Relaxed structures: Pm-3n V3Sb(100) on Im-3m W(100)

2 cells of V3Sb(100) on 5 of W(100), with [01-1] along [02-1]; the film is strained by +2.0% and +2.0% in the plane and −0.9% along its normal. The learned potential PET-MAD placed the film on the substrate, for up to three pairs of terminations. DFT then relaxed up to 6 Å on each side of the interface, with the rest of the substrate held and the rest of the film rigid, and the same atoms of each slab alone.

The interface (10 Sb, 30 V and 40 W atoms), relaxed in r2SCAN+rVV10:
80
Lattice="3.1589 6.3177 0 -6.3177 3.1589 0 0 0 38.4" pbc="T T F"
W -1.573 1.579 7.568
W -4.732 4.738 7.568
W -1.573 4.738 7.568
W 1.586 4.738 7.568
W -1.573 7.897 7.568
W -6.315 3.159 8.963
W -3.156 3.159 8.963
W 0.002 3.159 8.963
W -3.156 6.318 8.963
W 0.002 6.318 8.963
W -1.579 1.58 10.613
W -4.738 4.738 10.613
W -1.579 4.738 10.613
W 1.58 4.738 10.613
W -1.579 7.897 10.613
W 0 0 12.157
W -3.159 3.159 12.157
W 0 3.159 12.157
W -3.159 6.318 12.157
W 0 6.318 12.157
W -1.578 1.582 13.747
W -1.58 7.896 13.747
W -4.74 4.736 13.753
W -1.579 4.739 13.756
W 1.583 4.742 13.753
W 0.001 0.001 15.335
W -3.161 3.158 15.319
W 0.005 3.161 15.336
W -3.162 6.318 15.336
W 0.005 6.321 15.319
W -1.578 1.581 16.899
W -1.578 4.74 16.909
W 1.582 4.73 16.924
W -4.738 4.75 16.924
W -1.578 7.899 16.899
W -6.316 3.161 18.469
W -3.172 3.204 18.472
W 0.013 3.163 18.514
W -3.167 6.319 18.514
W 0.018 6.277 18.472
V -1.625 1.689 19.884
V -1.527 7.794 19.885
V 1.493 4.697 20.007
V -4.646 4.785 20.006
Sb -1.576 4.744 20.585
Sb -6.314 3.163 21.31
V -3.482 2.882 21.358
V 0.334 6.604 21.359
V -0.897 2.394 22.231
V -2.245 7.095 22.234
Sb -4.73 6.324 23.335
V -2.743 4.339 23.42
V -0.4 5.149 23.416
Sb -3.15 1.586 23.617
V -5.008 3.583 23.575
V 1.866 5.906 23.58
V -0.75 2.387 24.659
V -2.391 7.099 24.66
V -3.549 2.786 25.909
Sb -6.305 3.164 25.908
V 1.189 4.365 25.909
Sb -1.567 4.744 25.908
V -4.326 5.124 25.907
V 0.412 6.703 25.907
V -0.779 2.375 27.134
V -2.359 7.113 27.134
Sb -3.148 1.584 28.247
Sb -4.728 6.322 28.247
V -5.115 3.561 28.388
V -2.758 4.347 28.387
V -0.377 5.141 28.388
V 1.98 5.927 28.387
V -0.779 2.373 29.613
V -2.358 7.111 29.613
V -3.55 2.788 30.538
V 1.189 4.367 30.538
V -4.329 5.122 30.538
V 0.41 6.702 30.538
Sb -6.304 3.163 30.939
Sb -1.566 4.742 30.939

The strained slab of Pm-3n V3Sb(100) alone (10 Sb and 30 V atoms), relaxed in r2SCAN+rVV10:
40
Lattice="3.1589 6.3177 0 -6.3177 3.1589 0 0 0 24" pbc="T T F"
V 0.201 2.707 6.479
V -3.328 6.795 6.479
Sb -6.301 3.171 7.352
Sb -1.563 4.75 7.352
V -3.497 2.654 7.683
V 0.37 6.847 7.682
V 1.184 4.407 7.793
V -4.309 5.095 7.792
V -0.812 2.369 8.673
V -2.311 7.134 8.672
V -5.112 3.566 9.962
V -2.749 4.354 9.963
V -0.374 5.148 9.962
V 1.989 5.936 9.963
Sb -3.141 1.592 10.083
Sb -4.72 6.331 10.087
V -0.762 2.384 11.21
V -2.36 7.115 11.211
V -3.542 2.792 12.425
Sb -6.298 3.17 12.424
V 1.197 4.371 12.425
Sb -1.559 4.749 12.424
V -4.319 5.13 12.423
V 0.419 6.709 12.423
V -0.772 2.381 13.65
V -2.351 7.119 13.65
Sb -3.141 1.59 14.764
Sb -4.72 6.328 14.764
V -5.108 3.567 14.904
V -2.75 4.353 14.903
V -0.37 5.147 14.904
V 1.988 5.933 14.903
V -0.771 2.379 16.129
V -2.351 7.117 16.129
V -3.542 2.794 17.054
V 1.196 4.373 17.054
V -4.321 5.128 17.054
V 0.417 6.707 17.054
Sb -6.296 3.169 17.455
Sb -1.558 4.748 17.455

The interface (10 Sb, 30 V and 40 W atoms), relaxed in r2SCAN+rVV10:
80
Lattice="3.1589 6.3177 0 -6.3177 3.1589 0 0 0 38.4" pbc="T T F"
W -1.573 1.579 7.465
W -4.732 4.738 7.465
W -1.573 4.738 7.465
W 1.586 4.738 7.465
W -1.573 7.897 7.465
W -6.315 3.159 8.86
W -3.156 3.159 8.86
W 0.002 3.159 8.86
W -3.156 6.318 8.86
W 0.002 6.318 8.86
W -1.579 1.58 10.511
W -4.738 4.738 10.511
W -1.579 4.738 10.511
W 1.58 4.738 10.511
W -1.579 7.897 10.511
W 0 0 12.055
W -3.159 3.159 12.055
W 0 3.159 12.055
W -3.159 6.318 12.055
W 0 6.318 12.055
W -1.582 1.569 13.646
W -4.736 4.749 13.646
W -1.581 4.738 13.646
W -1.578 7.897 13.646
W 1.579 4.738 13.653
W -0.004 0.008 15.233
W -3.16 3.158 15.181
W 0.002 3.151 15.233
W -3.157 6.344 15.234
W -0.004 6.291 15.235
W -1.596 1.554 16.796
W -1.609 4.705 16.789
W -4.725 4.764 16.796
W -1.553 7.93 16.79
W 1.578 4.738 16.906
W -3.161 3.159 18.29
W -0.134 3.004 18.428
W -6.19 3.314 18.428
W -0.214 6.102 18.404
W -2.948 6.531 18.404
V -4.503 2.426 20.261
V -1.824 3.881 20.268
Sb -4.122 5.303 20.394
Sb 0.951 7.323 20.4
V 0.488 4.408 20.494
V -3.659 8.223 20.49
V -1.585 6.314 21.343
V -0.006 1.58 21.503
V -2.781 2.025 22.814
Sb -0.808 3.955 22.802
V -3.548 4.29 22.813
V 1.194 5.886 22.778
V -4.363 6.744 22.776
Sb -2.362 8.677 22.799
V -0.006 1.577 23.969
V -1.586 6.316 23.983
V -4.33 2.768 25.188
V -1.997 3.546 25.188
V 0.408 4.348 25.188
Sb -3.956 5.526 25.188
Sb 0.783 7.105 25.188
V -3.577 8.285 25.188
V -0.007 1.579 26.375
V -1.587 6.317 26.375
Sb -0.796 3.948 27.538
Sb -2.375 8.686 27.538
V -2.778 1.993 27.644
V -3.555 4.325 27.646
V 1.183 5.904 27.646
V -4.357 6.731 27.644
V -0.005 1.582 28.883
V -1.584 6.321 28.883
V -4.418 2.746 29.924
V -1.909 3.581 29.927
V 0.32 4.325 29.924
V -3.489 8.32 29.927
Sb -3.953 5.533 30.152
Sb 0.785 7.113 30.152
V -0.005 1.583 30.998
V -1.585 6.322 30.998

The strained slab of Pm-3n V3Sb(100) alone (10 Sb and 30 V atoms), relaxed in r2SCAN+rVV10:
40
Lattice="3.1589 6.3177 0 -6.3177 3.1589 0 0 0 24" pbc="T T F"
Sb -3.959 5.528 6.548
Sb 0.779 7.107 6.548
V -4.18 2.822 7.026
V -2.16 3.496 7.026
V 0.558 4.402 7.026
V -3.738 8.234 7.026
V -0.01 1.576 7.939
V -1.589 6.314 7.939
V -2.779 1.988 9.145
V -3.557 4.323 9.142
V 1.181 5.903 9.142
V -4.359 6.727 9.145
Sb -0.799 3.945 9.258
Sb -2.378 8.684 9.258
V -0.01 1.576 10.376
V -1.589 6.314 10.376
V -4.334 2.765 11.612
V -2.001 3.543 11.612
V 0.405 4.344 11.612
Sb -3.959 5.522 11.612
Sb 0.78 7.102 11.612
V -3.58 8.281 11.612
V -0.01 1.575 12.8
V -1.59 6.314 12.8
Sb -0.799 3.944 13.963
Sb -2.379 8.682 13.963
V -2.781 1.99 14.068
V -3.559 4.322 14.071
V 1.18 5.901 14.071
V -4.36 6.728 14.068
V -0.008 1.579 15.308
V -1.587 6.317 15.308
V -4.421 2.743 16.348
V 0.317 4.322 16.348
V -1.912 3.578 16.351
V -3.492 8.316 16.351
Sb -3.956 5.53 16.577
Sb 0.782 7.11 16.577
V -0.009 1.58 17.423
V -1.588 6.318 17.423
